Relaxed point defects in CsAgTe (P213)

Each is one defect in a periodic cell, named by the atoms that it adds and removes. Nearby atoms may have rearranged, and its site needn't be the most stable one. Unless it was free, the lattice is the bulk crystal's, which may come from another functional.

One Te vacancy (Ag16Cs16Te15, charge +2), loosely relaxed in r2SCAN:
47
Lattice="7.6993 -7.6993 -7.6993 7.6993 7.6993 -7.6993 7.6993 -7.6993 7.6993" pbc="T T T"
Te 13.007 1.418 -12.914
Cs 10.519 -1.002 -10.427
Te 16.684 -5.173 -10.215
Te 14.107 -1.332 -9.08
Cs 20.134 -4.741 -8.653
Cs 12.554 -4.794 -8.648
Ag 16.225 -3.036 -8.521
Ag 8.484 -3.049 -8.443
Ag 9.325 4.048 -8.376
Ag 12.377 -0.909 -6.998
Ag 12.365 -8.451 -6.936
Cs 16.232 -6.745 -6.792
Cs 8.614 0.827 -6.75
Cs 8.809 -6.604 -6.609
Te 10.25 -2.548 -6.364
Ag 19.434 -8.378 -6.077
Te 12.843 -6.36 -5.175
Te 12.616 1.204 -5.186
Cs 14.392 -10.438 -4.871
Cs 14.441 -2.878 -4.934
Ag 18.495 -4.659 -4.763
Cs 6.766 -2.844 -4.803
Cs 6.753 4.735 -4.765
Ag 10.627 3.099 -4.651
Ag 10.779 -4.612 -4.6
Ag 6.943 -6.912 -3.057
Ag 6.867 0.831 -3.059
Ag 14.487 -6.975 -3.049
Cs 10.449 -0.953 -2.88
Cs 10.598 -8.633 -2.843
Te 16.607 -5.171 -2.762
Te 9.025 -5.156 -2.536
Te 16.804 -12.915 -2.378
Te 14.08 -9.056 -1.308
Te 6.352 -1.294 -1.347
Cs 4.98 -4.867 -1.001
Cs 12.523 -4.94 -0.961
Ag 8.424 -3.026 -0.888
Ag 12.364 -8.535 0.81
Cs 8.655 -6.791 0.837
Te 10.238 -2.772 1.217
Te 10.222 -10.215 1.301
Te 2.514 -2.385 1.42
Te 12.878 -6.402 2.503
Ag 10.734 -4.781 3.11
Ag 7 -6.086 4.039
Cs 10.648 -8.65 4.739

One Te vacancy (Ag16Cs16Te15, charge -2), relaxed in r2SCAN:
47
Lattice="7.6993 -7.6993 -7.6993 7.6993 7.6993 -7.6993 7.6993 -7.6993 7.6993" pbc="T T T"
Cs 14.364 -2.905 -12.466
Ag 14.499 0.855 -10.859
Te 16.649 -5.102 -10.259
Te 14.098 -1.237 -8.984
Cs 12.442 -4.734 -8.688
Ag 16.219 -2.992 -8.471
Cs 12.518 2.861 -8.544
Cs 8.651 -6.819 -6.858
Ag 12.306 -0.779 -6.867
Ag 12.422 -8.494 -6.756
Cs 16.461 -6.771 -6.8
Cs 8.584 1.199 -6.823
Te 10.144 -2.503 -6.411
Te 20.619 -6.572 -5.409
Te 12.928 -6.235 -5.187
Te 12.878 1.238 -5.056
Cs 6.703 -2.97 -4.766
Ag 18.583 -4.812 -4.717
Ag 10.686 -4.634 -4.675
Ag 10.82 3.055 -4.654
Cs 14.434 -2.724 -4.511
Ag 14.73 -6.806 -3.107
Cs 18.357 -8.571 -2.988
Ag 6.866 0.784 -2.991
Cs 10.64 -8.597 -2.943
Cs 10.565 -0.88 -2.913
Te 16.8 -5.047 -2.609
Cs 2.765 -1.189 -2.639
Te 8.971 -5.168 -2.524
Ag 14.163 0.331 -2.241
Te 14.179 -8.953 -1.374
Te 6.432 -1.356 -1.246
Cs 12.427 -12.308 -1.002
Ag 16.27 -10.832 -0.955
Cs 12.467 -5.003 -0.921
Ag 8.645 -3.024 -0.733
Ag 15.165 -2.695 -0.658
Ag 13.086 -0.997 -0.145
Ag 12.394 -8.562 0.76
Cs 8.65 -6.77 1.051
Te 10.589 -2.453 1.15
Te 2.616 -2.53 1.336
Te 10.237 -10.237 1.382
Te 12.768 -6.497 2.622
Cs 6.892 -2.954 2.845
Ag 10.704 -4.534 3.014
Te 8.931 -5.288 5.046

One Te vacancy (Ag16Cs16Te15, charge -1, atomic moments summing to 0.4 μB), relaxed in r2SCAN:
47
Lattice="7.6993 -7.6993 -7.6993 7.6993 7.6993 -7.6993 7.6993 -7.6993 7.6993" pbc="T T T"
Ag 14.457 0.85 -10.86
Te 16.661 -5.138 -10.257
Te 14.029 -1.251 -9.013
Cs 12.421 -4.775 -8.71
Ag 16.193 -2.983 -8.538
Cs 12.494 2.865 -8.474
Ag 12.441 -8.522 -6.788
Cs 16.459 -6.774 -6.805
Ag 12.3 -0.738 -6.836
Cs 8.723 -6.776 -6.685
Cs 8.62 1.106 -6.741
Te 10.166 -2.516 -6.401
Te 20.493 -6.528 -5.373
Te 12.932 -6.272 -5.191
Te 5.1 1.231 -5.091
Cs 14.423 -2.789 -4.925
Te 12.936 1.143 -4.885
Cs 6.696 -2.97 -4.776
Cs 6.729 4.797 -4.838
Ag 18.442 -4.727 -4.605
Ag 10.735 -4.623 -4.638
Ag 10.87 3.002 -4.631
Ag 14.723 -6.689 -3.055
Ag 6.873 0.755 -2.987
Cs 10.692 -8.602 -2.894
Cs 18.258 -8.498 -2.939
Cs 10.537 -0.96 -2.87
Cs 2.914 -1.103 -2.762
Te 8.952 -5.188 -2.541
Te 16.593 -4.709 -2.452
Ag 14.386 0.152 -2.22
Te 14.25 -8.921 -1.387
Ag 15.043 -2.43 -1.212
Te 6.472 -1.391 -1.24
Cs 12.508 -12.373 -1.056
Ag 16.27 -10.87 -0.918
Cs 12.448 -4.987 -0.931
Ag 8.668 -3.073 -0.699
Ag 13.043 -0.93 -0.002
Ag 12.45 -8.546 0.743
Cs 8.629 -6.803 1.003
Te 10.604 -2.493 1.214
Te 10.289 -10.251 1.282
Te 2.639 -2.554 1.399
Cs 6.863 -2.954 2.87
Ag 10.654 -4.627 3.056
Te 8.844 -5.378 5.115

One Ag vacancy (Ag15Cs16Te16, charge -1), relaxed in r2SCAN:
47
Lattice="7.6993 -7.6993 -7.6993 7.6993 7.6993 -7.6993 7.6993 -7.6993 7.6993" pbc="T T T"
Ag 14.533 0.817 -10.684
Cs 10.628 -0.92 -10.6
Te 14.079 -1.386 -9.034
Cs 12.465 -4.805 -8.578
Cs 20.188 -4.8 -8.632
Ag 16.246 -3.044 -8.527
Ag 8.534 4.684 -8.506
Ag 12.333 -0.786 -6.928
Cs 16.361 -6.812 -6.81
Cs 8.595 0.941 -6.804
Cs 8.891 -6.516 -6.516
Te 17.918 -2.56 -6.358
Te 10.251 -2.522 -6.449
Te 12.894 -6.452 -5.155
Te 20.584 -6.397 -5.189
Te 12.847 1.329 -5.173
Cs 14.472 -10.611 -4.764
Cs 6.822 -2.95 -4.801
Cs 14.383 -2.995 -4.801
Cs 6.771 4.781 -4.807
Ag 18.435 -4.711 -4.669
Ag 10.71 3.042 -4.693
Ag 14.628 -6.91 -3.067
Ag 6.862 0.843 -3.062
Cs 10.59 -1.018 -2.992
Ag 14.56 0.822 -3.043
Cs 10.595 -8.565 -2.937
Te 16.693 -12.88 -2.494
Te 8.921 -5.158 -2.485
Te 16.735 -5.156 -2.516
Te 9.025 2.513 -2.547
Te 6.387 -1.324 -1.392
Te 14.026 -9.022 -1.333
Te 14.094 -1.318 -1.329
Cs 12.407 -4.801 -1.019
Cs 4.806 -4.763 -0.921
Ag 16.222 -10.669 -0.845
Ag 8.488 -3.059 -0.757
Ag 12.355 -8.542 0.835
Ag 4.747 -0.846 0.812
Ag 12.379 -0.837 0.803
Cs 8.59 -6.822 0.961
Te 2.547 -2.499 1.319
Te 10.245 -2.538 1.351
Te 12.839 -6.366 2.501
Ag 10.689 -4.689 3.057
Cs 10.598 -8.629 4.788

One interstitial Te atom (Ag16Cs16Te17, charge -2), relaxed in r2SCAN:
49
Lattice="7.6993 -7.6993 -7.6993 7.6993 7.6993 -7.6993 7.6993 -7.6993 7.6993" pbc="T T T"
Cs 12.261 -4.437 -9.339
Te 14.063 -1.236 -9.085
Cs 12.432 2.956 -8.602
Ag 15.964 -3.305 -8.26
Cs 17.063 -6.985 -7.139
Ag 12.266 -0.94 -6.999
Ag 13.338 -7.487 -6.937
Cs 8.607 0.865 -6.791
Te 14.395 -4.867 -6.67
Ag 20.065 -8.603 -6.604
Cs 8.764 -6.696 -6.483
Te 10.143 -2.642 -6.469
Ag 11.77 -4.623 -5.621
Te 12.749 1.232 -5.257
Te 20.476 -6.317 -5.088
Te 5.234 1.236 -5.106
Cs 14.196 -10.503 -4.84
Ag 10.655 3.027 -4.843
Cs 6.81 4.719 -4.805
Cs 6.772 -2.961 -4.711
Ag 18.336 -4.554 -4.579
Cs 14.833 -2.191 -4.568
Te 12.197 -7.068 -4.473
Ag 14.652 -5.919 -4.045
Ag 6.825 -6.737 -2.963
Cs 10.559 -1.15 -3.037
Ag 6.996 0.746 -2.964
Ag 14.272 0.822 -2.98
Cs 18.094 -8.504 -2.874
Cs 3.056 -0.974 -2.706
Te 9.094 2.524 -2.638
Cs 10.158 -9.068 -2.47
Te 8.994 -5.131 -2.494
Te 16.645 -5.042 -2.44
Te 14.154 -9.036 -1.334
Te 6.517 -1.376 -1.241
Te 13.879 -1.283 -1.151
Cs 12.526 -5.044 -1.06
Cs 12.512 -12.433 -0.873
Ag 16.102 -10.889 -0.877
Ag 8.588 -3.156 -0.654
Ag 16.067 -2.943 -0.694
Ag 12.542 -8.586 0.83
Cs 8.567 -6.752 0.9
Te 10.345 -10.163 1.327
Te 2.521 -2.5 1.26
Te 10.266 -2.72 1.521
Ag 10.648 -4.961 3.048
Te 8.824 -5.376 5.141

One interstitial Te atom (Ag16Cs16Te17, charge -1, atomic moments summing to 0.7 μB), relaxed in r2SCAN:
49
Lattice="7.6993 -7.6993 -7.6993 7.6993 7.6993 -7.6993 7.6993 -7.6993 7.6993" pbc="T T T"
Te 12.781 1.342 -12.749
Cs 12.245 -4.451 -9.362
Te 14.082 -1.268 -9.051
Ag 8.36 4.791 -8.359
Ag 15.974 -3.281 -8.271
Cs 17.096 -7.008 -7.118
Ag 13.396 -7.522 -7.023
Ag 12.281 -0.899 -6.985
Cs 8.583 0.891 -6.786
Ag 20.066 -8.634 -6.586
Te 14.379 -4.895 -6.641
Cs 8.707 -6.712 -6.528
Te 10.136 -2.602 -6.525
Ag 11.735 -4.565 -5.67
Te 12.713 1.242 -5.219
Te 5.192 1.194 -5.107
Cs 14.232 -10.553 -4.835
Ag 10.632 3.036 -4.806
Cs 6.79 4.694 -4.794
Cs 6.777 -2.986 -4.746
Te 12.299 -6.984 -4.588
Ag 18.367 -4.569 -4.588
Cs 14.812 -2.167 -4.544
Ag 14.711 -5.882 -3.996
Cs 10.536 -1.143 -3.044
Ag 6.978 0.753 -2.99
Ag 14.257 0.829 -2.958
Ag 6.849 -6.755 -2.949
Cs 18.095 -8.502 -2.848
Cs 3.052 -1 -2.703
Te 9.057 2.534 -2.587
Cs 10.206 -9.011 -2.528
Te 9.027 -5.157 -2.524
Te 16.684 -4.99 -2.42
Te 14.123 -9.01 -1.356
Te 6.565 -1.409 -1.29
Te 13.86 -1.285 -1.143
Cs 12.521 -5.002 -1.01
Cs 12.506 -12.442 -0.853
Ag 16.067 -10.883 -0.916
Cs 4.751 -4.744 -0.876
Ag 8.633 -3.187 -0.665
Ag 12.514 -8.61 0.816
Cs 8.555 -6.754 0.912
Te 10.298 -10.193 1.321
Te 2.525 -2.488 1.298
Te 10.253 -2.73 1.543
Ag 10.623 -4.973 3.055
Te 8.815 -5.392 5.156

One interstitial Cs atom (Ag16Cs17Te16, charge +1), relaxed in r2SCAN:
49
Lattice="7.6993 -7.6993 -7.6993 7.6993 7.6993 -7.6993 7.6993 -7.6993 7.6993" pbc="T T T"
Te 14.094 -1.216 -9.213
Cs 12.837 -4.591 -8.798
Ag 16.197 -2.981 -8.719
Cs 12.303 3.079 -8.538
Ag 8.601 4.863 -8.366
Cs 9.918 -6.595 -7.81
Ag 12.417 -0.883 -7.006
Ag 12.522 -8.502 -6.798
Cs 16.32 -6.693 -6.761
Cs 8.754 0.834 -6.819
Ag 20.066 -8.279 -6.744
Te 17.845 -2.482 -6.564
Te 10.316 -2.651 -6.503
Cs 8.043 -7.649 -5.203
Te 12.889 -6.28 -5.153
Te 12.876 1.215 -5.222
Te 20.268 -6.091 -4.987
Cs 6.84 -2.839 -4.85
Cs 6.76 4.375 -4.842
Cs 14.435 -2.758 -4.689
Ag 10.653 -4.697 -4.649
Ag 18.107 -4.436 -4.618
Ag 10.781 2.915 -4.62
Ag 6.884 0.801 -3.132
Cs 18.208 -8.536 -2.969
Ag 14.548 -6.83 -2.988
Cs 10.725 -0.944 -2.916
Cs 10.815 -8.576 -2.753
Ag 6.566 -6.447 -2.728
Te 8.992 -5.061 -2.472
Te 9.035 2.458 -2.528
Te 16.557 -4.981 -2.412
Te 14.234 -9.07 -1.388
Te 6.309 -1.261 -1.371
Te 14.3 -0.943 -1.058
Ag 16.365 -10.811 -0.988
Cs 12.567 -4.575 -0.996
Cs 12.55 -12.493 -0.911
Ag 8.509 -2.865 -0.852
Ag 12.409 -8.652 0.662
Cs 8.615 -6.701 0.878
Te 10.297 -2.381 1.213
Te 2.69 -2.564 1.46
Te 12.935 -6.515 2.349
Ag 10.96 -4.621 2.66
Cs 6.751 -2.918 2.795
Cs 10.647 -8.638 4.483
Ag 6.966 -6.78 4.596
Te 9.077 -4.964 4.668

One interstitial Ag atom (Ag17Cs16Te16, charge +1), relaxed in r2SCAN:
49
Lattice="7.6993 -7.6993 -7.6993 7.6993 7.6993 -7.6993 7.6993 -7.6993 7.6993" pbc="T T T"
Te 12.951 1.269 -12.869
Cs 10.656 -0.909 -10.609
Ag 14.451 0.633 -10.64
Cs 12.644 -5.009 -9.195
Te 14.108 -1.532 -8.945
Ag 16.359 -3.111 -8.493
Ag 8.66 4.753 -8.499
Ag 12.435 -8.391 -6.921
Cs 8.689 -6.734 -6.822
Cs 16.398 -6.696 -6.774
Ag 12.385 -1.026 -6.838
Cs 8.651 1.097 -6.824
Te 9.916 -2.402 -6.427
Ag 12.118 -3.853 -6.165
Te 12.88 1.2 -5.234
Te 12.788 -6.223 -5.134
Cs 6.861 4.819 -4.853
Ag 18.556 -4.683 -4.695
Cs 6.62 -2.92 -4.703
Ag 10.847 3.026 -4.729
Cs 14.921 -2.72 -4.649
Ag 10.281 -4.638 -4.382
Ag 7.073 0.791 -3.214
Ag 14.685 -6.663 -3.089
Ag 14.576 0.797 -3.07
Cs 2.993 -0.932 -2.955
Cs 10.561 -8.625 -2.878
Cs 10.687 -0.936 -2.892
Te 9.142 2.53 -2.6
Te 16.861 -5.073 -2.538
Te 8.78 -5.236 -2.291
Te 14.126 -8.893 -1.528
Te 14.169 -1.308 -1.287
Te 6.443 -1.191 -1.34
Cs 12.608 -12.485 -0.961
Ag 16.14 -10.723 -1.039
Cs 12.437 -4.726 -0.968
Cs 4.882 -4.731 -0.905
Ag 8.511 -2.933 -0.742
Ag 12.527 -8.469 0.687
Ag 12.417 -0.836 0.81
Cs 8.685 -6.877 1.007
Te 10.47 -10.265 1.242
Te 2.674 -2.461 1.344
Te 10.258 -2.48 1.338
Te 12.905 -6.369 2.455
Cs 6.77 -2.979 2.832
Ag 10.732 -4.678 2.938
Te 9.031 -5.203 5.089

Te in place of one Cs atom (Ag16Cs15Te17, charge +1), loosely relaxed in r2SCAN:
48
Lattice="7.6993 -7.6993 -7.6993 7.6993 7.6993 -7.6993 7.6993 -7.6993 7.6993" pbc="T T T"
Te 12.796 1.332 -12.745
Te 14.065 -1.378 -9.012
Cs 12.367 -4.837 -8.652
Ag 16.255 -3.036 -8.57
Ag 8.529 -2.959 -8.496
Ag 8.67 4.688 -8.51
Ag 12.371 -0.883 -6.859
Ag 19.981 -8.558 -6.809
Cs 16.239 -6.753 -6.814
Cs 8.682 0.945 -6.745
Te 10.22 -2.52 -6.35
Te 7.928 -6.867 -5.792
Te 12.769 -6.313 -5.225
Te 5.198 1.419 -5.197
Ag 10.276 -5.004 -5.013
Te 12.996 1.125 -5.031
Cs 6.758 -2.902 -4.887
Cs 14.463 -2.895 -4.87
Cs 6.966 4.764 -4.769
Ag 10.887 2.906 -4.661
Ag 18.233 -4.4 -4.62
Ag 14.478 -6.844 -3.135
Ag 6.941 0.914 -3.074
Cs 10.621 -8.668 -3.036
Ag 7.091 -7.08 -3.034
Cs 18.244 -8.763 -2.9
Cs 10.62 -0.966 -2.894
Cs 2.915 -0.76 -2.895
Te 16.705 -12.712 -2.604
Te 9.003 -5.153 -2.512
Te 16.692 -5.172 -2.546
Te 9.143 2.51 -2.519
Te 14.108 -8.931 -1.369
Te 6.338 -1.27 -1.448
Cs 12.54 -4.747 -0.974
Cs 12.651 -12.435 -0.897
Cs 4.886 -4.881 -0.939
Ag 8.415 -2.959 -0.915
Te 14.63 -0.798 -0.608
Ag 12.458 -8.406 0.791
Ag 4.749 -0.798 0.789
Cs 8.686 -6.761 0.924
Te 10.331 -10.178 1.222
Te 10.19 -2.549 1.169
Te 2.765 -2.694 1.285
Cs 6.711 -2.935 2.878
Ag 10.727 -4.626 2.972
Ag 6.977 -6.868 4.823

Te in place of one Cs atom (Ag16Cs15Te17, charge +3), loosely relaxed in r2SCAN:
48
Lattice="7.6993 -7.6993 -7.6993 7.6993 7.6993 -7.6993 7.6993 -7.6993 7.6993" pbc="T T T"
Te 12.8 1.313 -12.753
Te 16.875 -5.181 -10.205
Te 14.136 -1.362 -8.993
Cs 12.468 -4.854 -8.715
Ag 16.318 -3.037 -8.548
Ag 8.589 4.737 -8.518
Ag 12.354 -0.943 -6.905
Cs 16.305 -6.722 -6.762
Cs 8.685 0.961 -6.701
Te 10.23 -2.608 -6.453
Te 7.874 -6.815 -5.851
Te 12.763 -6.349 -5.279
Te 12.94 1.089 -5.071
Te 5.145 1.373 -5.087
Ag 10.317 -5.029 -5.009
Cs 6.751 -2.888 -4.858
Cs 14.498 -2.887 -4.905
Cs 6.933 4.773 -4.786
Ag 10.879 2.927 -4.653
Ag 18.212 -4.38 -4.563
Ag 14.429 -6.84 -3.153
Ag 7.107 -7.091 -3.071
Ag 6.994 0.93 -3.06
Cs 10.595 -8.681 -3.04
Cs 18.28 -8.741 -2.894
Cs 10.597 -1.004 -2.904
Cs 2.904 -0.793 -2.847
Te 16.732 -12.708 -2.548
Te 9.009 -5.148 -2.54
Te 16.619 -5.14 -2.513
Te 6.387 -1.221 -1.396
Te 14.106 -8.879 -1.349
Cs 4.931 -4.913 -0.986
Cs 12.657 -12.439 -0.871
Cs 12.527 -4.759 -0.929
Ag 8.418 -2.99 -0.919
Ag 16.16 -10.622 -0.846
Te 14.612 -0.738 -0.603
Ag 12.468 -8.375 0.831
Ag 4.696 -0.853 0.759
Cs 8.693 -6.748 0.924
Ag 12.262 -0.902 0.891
Te 10.39 -10.185 1.236
Te 2.769 -2.733 1.229
Te 10.16 -2.568 1.196
Cs 6.708 -2.925 2.873
Ag 10.727 -4.596 2.997
Ag 6.954 -6.814 4.775

Te in place of one Cs atom (Ag16Cs15Te17, charge -1), loosely relaxed in r2SCAN:
48
Lattice="7.6993 -7.6993 -7.6993 7.6993 7.6993 -7.6993 7.6993 -7.6993 7.6993" pbc="T T T"
Te 12.828 1.154 -12.802
Cs 14.59 -2.835 -12.545
Cs 10.614 -1.01 -10.475
Te 16.826 -5.154 -10.218
Te 14.231 -1.36 -9.071
Cs 12.519 2.86 -8.676
Cs 12.422 -4.795 -8.589
Ag 16.366 -3.038 -8.451
Ag 8.33 -2.98 -8.159
Te 8.43 -5.787 -7.394
Ag 12.611 -0.638 -6.935
Cs 16.349 -6.798 -6.76
Cs 8.611 0.978 -6.752
Te 10.313 5.056 -6.47
Te 10.454 -2.234 -6.442
Te 17.919 -2.551 -6.204
Ag 10.314 -4.961 -5.329
Te 12.845 -6.398 -5.208
Te 13.079 1.41 -5.126
Te 5.19 1.261 -5.036
Cs 6.785 -3.018 -4.812
Cs 14.378 -2.969 -4.779
Cs 14.341 -10.49 -4.745
Ag 10.828 2.983 -4.697
Ag 18.461 -4.785 -4.624
Cs 10.537 -8.619 -3.111
Ag 14.529 -6.876 -3.06
Ag 6.981 -6.87 -3.04
Cs 10.649 -0.938 -3.001
Ag 14.598 0.7 -2.919
Ag 6.991 0.842 -2.936
Te 9.116 -5.133 -2.683
Cs 2.831 -0.898 -2.663
Te 16.635 -12.772 -2.478
Te 16.7 -5.226 -2.519
Te 13.982 -8.98 -1.287
Te 13.975 -1.456 -1.301
Te 6.441 -1.366 -1.35
Cs 12.456 -4.887 -0.919
Ag 8.544 -3.117 -0.884
Cs 12.569 -12.544 -0.806
Ag 16.159 -3.094 -0.8
Cs 8.725 -6.775 0.83
Ag 4.701 -0.841 0.784
Ag 12.325 -8.544 0.905
Ag 12.286 -0.963 0.873
Te 10.11 -2.664 1.42
Ag 10.852 -4.705 3.064

Te in place of one Cs atom (Ag16Cs15Te17, charge -3), relaxed in r2SCAN:
48
Lattice="7.6993 -7.6993 -7.6993 7.6993 7.6993 -7.6993 7.6993 -7.6993 7.6993" pbc="T T T"
Cs 14.704 -2.675 -12.695
Cs 10.458 -1.01 -10.415
Te 16.828 -5.133 -10.157
Te 14.222 -1.149 -9.3
Ag 16.227 -2.897 -8.564
Cs 12.286 -4.9 -8.533
Ag 8.576 -3.184 -8.359
Ag 8.446 4.819 -8.341
Ag 12.546 -0.837 -7.127
Ag 20.055 -8.372 -6.87
Ag 12.353 -8.421 -6.799
Cs 16.37 -6.749 -6.757
Cs 8.664 0.913 -6.691
Te 10.414 -2.444 -6.403
Te 8.583 -6.645 -6.254
Te 12.946 1.206 -5.224
Te 13.035 -6.369 -5.07
Te 5.218 1.401 -5.125
Te 20.037 -6.371 -4.954
Ag 10.455 -5.025 -5.014
Cs 6.912 -3.259 -4.933
Cs 14.377 -10.612 -4.78
Cs 14.367 -2.893 -4.754
Ag 18.082 -4.482 -4.55
Ag 10.816 2.889 -4.599
Ag 7.262 -6.835 -3.776
Cs 10.5 -8.479 -3.252
Ag 14.598 0.74 -3.042
Ag 6.95 0.91 -2.99
Ag 14.605 -6.945 -2.875
Cs 10.549 -1.003 -2.929
Cs 2.81 -0.849 -2.685
Te 9.039 -4.959 -2.382
Te 16.596 -5.095 -2.309
Te 13.952 -1.35 -1.33
Te 6.352 -1.247 -1.35
Te 14.082 -9.111 -1.207
Cs 5.045 -4.984 -1.199
Cs 12.469 -4.762 -0.892
Cs 12.779 -12.658 -0.701
Ag 8.491 -2.892 -0.656
Ag 12.399 -8.498 0.938
Cs 8.67 -6.685 0.93
Te 2.862 -2.849 1.174
Te 10.148 -10.103 1.368
Te 10.241 -2.44 1.445
Ag 10.743 -4.641 3.046
Te 8.944 -5.126 5.073

Te in place of one Cs atom (Ag16Cs15Te17, charge +2, atomic moments summing to 0.6 μB), loosely relaxed in r2SCAN:
48
Lattice="7.6993 -7.6993 -7.6993 7.6993 7.6993 -7.6993 7.6993 -7.6993 7.6993" pbc="T T T"
Te 12.792 1.314 -12.755
Te 16.868 -5.179 -10.208
Te 14.113 -1.364 -9.012
Cs 12.443 -4.848 -8.704
Ag 16.298 -3.032 -8.55
Ag 8.607 4.724 -8.512
Ag 12.364 -0.925 -6.902
Cs 16.284 -6.744 -6.791
Cs 8.677 0.956 -6.712
Te 10.22 -2.564 -6.425
Te 7.88 -6.838 -5.838
Te 12.774 -6.334 -5.265
Te 12.967 1.098 -5.069
Te 5.184 1.404 -5.138
Ag 10.33 -4.994 -5.004
Cs 6.752 -2.898 -4.862
Cs 14.483 -2.89 -4.888
Cs 6.951 4.763 -4.775
Ag 10.885 2.911 -4.657
Ag 18.19 -4.379 -4.573
Ag 7.105 -7.079 -3.066
Ag 14.446 -6.84 -3.146
Ag 6.983 0.915 -3.064
Cs 10.602 -8.676 -3.049
Cs 18.272 -8.747 -2.894
Cs 10.598 -0.989 -2.904
Cs 2.922 -0.776 -2.864
Te 16.713 -12.717 -2.56
Te 16.641 -5.154 -2.509
Te 9.014 -5.149 -2.539
Te 14.105 -8.892 -1.35
Te 6.37 -1.249 -1.413
Cs 4.917 -4.895 -0.974
Cs 12.65 -12.433 -0.87
Cs 12.528 -4.755 -0.936
Ag 8.422 -2.985 -0.909
Ag 16.175 -10.638 -0.836
Te 14.61 -0.758 -0.612
Ag 12.462 -8.39 0.826
Ag 4.713 -0.839 0.776
Cs 8.7 -6.753 0.916
Ag 12.268 -0.899 0.88
Te 10.363 -10.181 1.243
Te 10.166 -2.563 1.201
Te 2.762 -2.721 1.252
Cs 6.707 -2.933 2.883
Ag 10.729 -4.612 3.003
Ag 6.957 -6.831 4.782

Te in place of one Cs atom (Ag16Cs15Te17, charge -2, atomic moments summing to 0.6 μB), loosely relaxed in r2SCAN:
48
Lattice="7.6993 -7.6993 -7.6993 7.6993 7.6993 -7.6993 7.6993 -7.6993 7.6993" pbc="T T T"
Te 12.783 1.171 -12.704
Cs 14.547 -2.794 -12.556
Cs 10.521 -1.111 -10.447
Te 16.798 -5.152 -10.213
Te 14.157 -1.406 -9.048
Cs 12.261 -4.88 -8.537
Ag 16.327 -3.033 -8.455
Ag 8.416 -3.394 -8.219
Ag 12.378 -8.487 -6.858
Te 8.384 -5.931 -6.942
Ag 12.518 -0.693 -6.915
Cs 16.31 -6.741 -6.759
Cs 8.649 0.923 -6.78
Te 10.292 5.099 -6.45
Te 10.412 -2.348 -6.396
Te 5.243 1.314 -5.203
Te 12.846 -6.386 -5.102
Ag 10.258 -5.054 -5.063
Te 12.973 1.39 -5.148
Cs 14.44 -10.547 -4.838
Cs 6.829 -3.037 -4.786
Cs 14.406 -2.97 -4.829
Ag 10.77 3.011 -4.696
Ag 18.419 -4.737 -4.624
Cs 10.536 -8.603 -3.064
Ag 14.543 -6.979 -2.996
Ag 6.952 -6.87 -2.96
Cs 10.647 -0.929 -2.972
Ag 6.921 0.89 -3.008
Cs 2.834 -0.818 -2.723
Te 16.679 -5.234 -2.517
Te 9.04 -5.135 -2.422
Te 14.065 -1.397 -1.428
Te 6.374 -1.285 -1.35
Te 14.124 -9.138 -1.297
Cs 4.81 -4.8 -0.98
Cs 12.472 -4.796 -0.985
Cs 12.636 -12.624 -0.806
Ag 16.199 -3.068 -0.823
Ag 8.521 -2.975 -0.794
Ag 12.459 -0.793 0.745
Ag 12.422 -8.568 0.824
Cs 8.673 -6.801 0.951
Te 10.261 -2.418 1.298
Te 10.267 -10.243 1.435
Ag 10.846 -4.631 2.827
Ag 6.998 -6.911 4.685
Te 9.014 -5.006 4.843

Cs in place of one Te atom (Ag16Cs17Te15, charge +1), loosely relaxed in r2SCAN:
48
Lattice="7.6993 -7.6993 -7.6993 7.6993 7.6993 -7.6993 7.6993 -7.6993 7.6993" pbc="T T T"
Cs 14.146 -2.871 -12.489
Ag 14.535 0.849 -10.839
Te 16.56 -5.119 -10.27
Te 14.083 -1.273 -9.055
Cs 20.04 -4.868 -8.658
Cs 12.547 -4.785 -8.651
Ag 8.513 -3.092 -8.472
Ag 16.171 -3.033 -8.501
Ag 9.364 3.94 -8.278
Ag 12.298 -0.838 -7.03
Cs 16.463 -6.875 -6.787
Cs 8.533 0.767 -6.727
Te 10.266 -2.585 -6.362
Te 17.912 -2.605 -6.379
Cs 8.834 -6.367 -6.268
Te 20.543 -6.67 -5.319
Te 12.501 1.303 -5.232
Te 12.9 -6.378 -5.142
Cs 14.344 -2.872 -5.084
Cs 14.191 -10.45 -4.843
Ag 18.654 -4.781 -4.761
Cs 6.727 -3.004 -4.814
Ag 10.482 3.206 -4.708
Ag 10.915 -4.545 -4.443
Cs 3.175 -1.06 -3.051
Ag 6.803 0.777 -3.058
Cs 18.257 -8.558 -2.914
Ag 14.511 -6.941 -2.949
Cs 10.261 -0.931 -2.905
Cs 10.585 -8.598 -2.78
Te 16.552 -5.016 -2.802
Te 8.982 -5.132 -2.505
Te 16.678 -13.136 -2.232
Cs 15.064 -1.078 -1.423
Te 14.096 -9.1 -1.3
Te 6.421 -1.353 -1.301
Cs 4.959 -4.874 -1.036
Cs 12.35 -4.716 -0.793
Ag 8.482 -3.138 -0.632
Ag 12.087 -1.067 0.226
Ag 4.661 -0.721 0.716
Ag 12.351 -8.589 0.817
Cs 8.623 -6.821 0.83
Te 2.394 -2.243 1.406
Te 10.007 -2.777 1.599
Te 12.797 -6.435 2.511
Ag 10.557 -4.927 3.201
Ag 6.901 -6.074 3.994
